Relaxed structures from a DFT study of a free-standing (101) film of 8 cation layers cut from polar orthorhombic (Pca21) Hf0.5Zr0.5O2; polar axis c, Hf and Zr in alternate planes, with 1 H2O taken up on each face per 37 Å² cell

They can include metastable forms, forms that only their symmetry keeps from distorting, and reference structures, such as a clean host or a free molecule. Many lattices were held, and may come from another functional. Learned potentials proposed many of the starting structures, and made any amorphous part.

A film (4 H, 8 Hf, 34 O and 8 Zr atoms), relaxed in r2SCAN+rVV10:
54
Lattice="5.0387 0 0 0 7.3042 0 0 0 31.4" pbc="T T F"
H 4.802 0.133 6.999
O 0.342 0.715 7.498
H 4.674 2.336 8.067
O 4.594 3.061 8.721
O 2.439 5.747 8.969
Hf 1.321 0.18 9.173
O 2.171 2.129 9.176
Zr 1.197 4.128 9.395
O 0.032 5.879 9.495
Zr 3.635 2.183 10.647
O 0.202 0.969 10.689
O 2.639 0.194 10.902
O 2.524 4.031 10.916
Hf 3.687 5.722 10.933
O 0.001 3.879 11.186
O 2.716 2.144 12.538
O 4.768 6.397 12.514
Zr 1.318 0.353 12.63
Hf 1.391 3.761 12.844
O 2.358 5.643 12.771
O 0.268 2.039 13.277
O 2.408 0.322 14.369
O 0.273 4.525 14.371
Zr 3.717 5.773 14.426
Hf 3.74 1.895 14.627
O 2.673 3.707 14.576
O 4.858 0.105 15.067
O 4.834 2.577 16.202
O 2.653 5.763 16.168
Zr 1.347 3.892 16.302
O 2.431 1.805 16.409
Hf 1.344 0.029 16.465
O 0.254 5.541 16.966
O 2.585 3.858 17.888
O 0.315 0.693 18.093
Zr 3.746 1.992 18.082
O 2.753 7.258 18.269
Hf 3.791 5.434 18.36
O 4.937 3.595 18.714
O 2.597 2.08 19.838
Zr 1.42 0.071 19.949
O 2.292 5.313 19.996
O 4.811 6.024 20.085
Hf 1.194 3.552 20.3
O 0.218 1.549 20.689
O 2.687 0.13 21.573
O 4.805 3.804 21.649
Hf 3.648 2.012 21.846
Zr 3.561 5.415 21.785
O 2.386 3.632 22.037
O 4.377 6.123 23.39
O 4.164 1.56 23.688
H 4.348 7.022 23.765
H 4.53 2.086 24.401

A film (4 H, 8 Hf, 34 O and 8 Zr atoms), relaxed in r2SCAN+rVV10:
54
Lattice="5.0387 0 0 0 7.3042 0 0 0 31.2" pbc="T T F"
H 4.789 0.135 6.99
O 0.33 0.717 7.485
H 4.664 2.338 8.056
O 4.585 3.062 8.711
O 2.43 5.75 8.955
Hf 1.311 0.183 9.16
O 2.162 2.131 9.164
Zr 1.188 4.13 9.383
O 0.023 5.881 9.48
Zr 3.626 2.185 10.635
O 0.192 0.971 10.677
O 2.628 0.196 10.891
O 2.517 4.033 10.902
Hf 3.677 5.726 10.918
O 5.032 3.881 11.173
O 2.709 2.146 12.525
O 4.76 6.398 12.499
Zr 1.309 0.355 12.621
Hf 1.384 3.764 12.828
O 2.35 5.645 12.758
O 0.261 2.043 13.264
O 2.404 0.323 14.356
O 0.269 4.528 14.356
Zr 3.711 5.775 14.411
Hf 3.733 1.897 14.615
O 2.669 3.711 14.561
O 4.855 0.107 15.048
O 4.828 2.581 16.19
O 2.65 5.767 16.155
Zr 1.342 3.895 16.283
Hf 1.337 0.032 16.449
O 2.425 1.807 16.393
O 0.25 5.543 16.951
O 2.58 3.857 17.867
O 0.308 0.698 18.076
Zr 3.735 1.996 18.073
Hf 3.783 5.437 18.343
O 2.747 7.264 18.253
O 4.922 3.604 18.708
O 2.589 2.076 19.829
Zr 1.415 0.079 19.929
O 2.275 5.308 19.963
O 4.796 6.038 20.077
Hf 1.179 3.547 20.288
O 0.215 1.565 20.669
O 2.69 0.104 21.549
O 4.81 3.838 21.658
Hf 3.654 2.026 21.849
Zr 3.527 5.414 21.76
O 2.381 3.666 22.016
O 4.16 1.491 23.616
O 4.148 5.993 23.562
H 4.182 0.572 23.932
H 4.594 5.442 24.21

A film (4 H, 8 Hf, 34 O and 8 Zr atoms), relaxed in r2SCAN+rVV10:
54
Lattice="5.0387 0 0 0 7.3042 0 0 0 31" pbc="T T F"
H 0.428 0.434 6.998
O 0.837 0.894 7.732
H 4.762 2.379 8.532
O 4.673 3.093 9.188
O 2.609 5.828 9.285
Hf 1.368 0.187 9.529
O 0.176 5.781 9.547
Zr 1.409 4.162 9.77
O 2.167 2.148 9.923
O 4.676 0.646 10.579
Hf 3.881 5.957 11.048
Zr 3.856 2.371 11.186
O 2.638 4.288 11.439
O 0.12 4.061 11.459
O 2.205 7.157 11.464
O 2.619 2.132 12.883
O 4.619 6.473 12.894
O 0.096 1.962 13.059
Hf 1.358 3.803 13.188
Zr 1.358 0.28 13.262
O 2.055 5.62 13.781
O 4.606 4.108 14.259
Hf 3.877 2.147 14.746
Zr 3.88 5.914 14.855
O 2.604 0.486 14.974
O 0.072 0.328 15.14
O 2.093 3.249 15.082
O 2.632 5.641 16.536
O 4.588 2.675 16.568
O 0.104 5.481 16.709
Hf 1.364 0.009 16.768
Zr 1.358 3.784 16.917
O 2.084 1.814 17.361
O 4.695 0.308 17.992
Hf 3.88 5.648 18.416
Zr 3.838 2.101 18.511
O 2.609 3.996 18.578
O 2.166 6.832 18.679
O 0.063 3.805 18.794
O 2.491 1.884 20.133
O 4.492 6.154 20.32
O 5.013 1.613 20.445
Zr 1.325 7.292 20.438
Hf 1.251 3.499 20.5
O 1.9 5.359 20.791
O 4.711 3.767 21.689
Hf 3.649 1.934 22.029
O 2.589 0.156 22.054
Zr 3.516 5.353 22.077
O 2.345 3.41 22.351
O 4.645 6.105 23.472
O 4.773 1.513 23.606
H 4.756 7.006 23.829
H 0.42 2.056 24.002
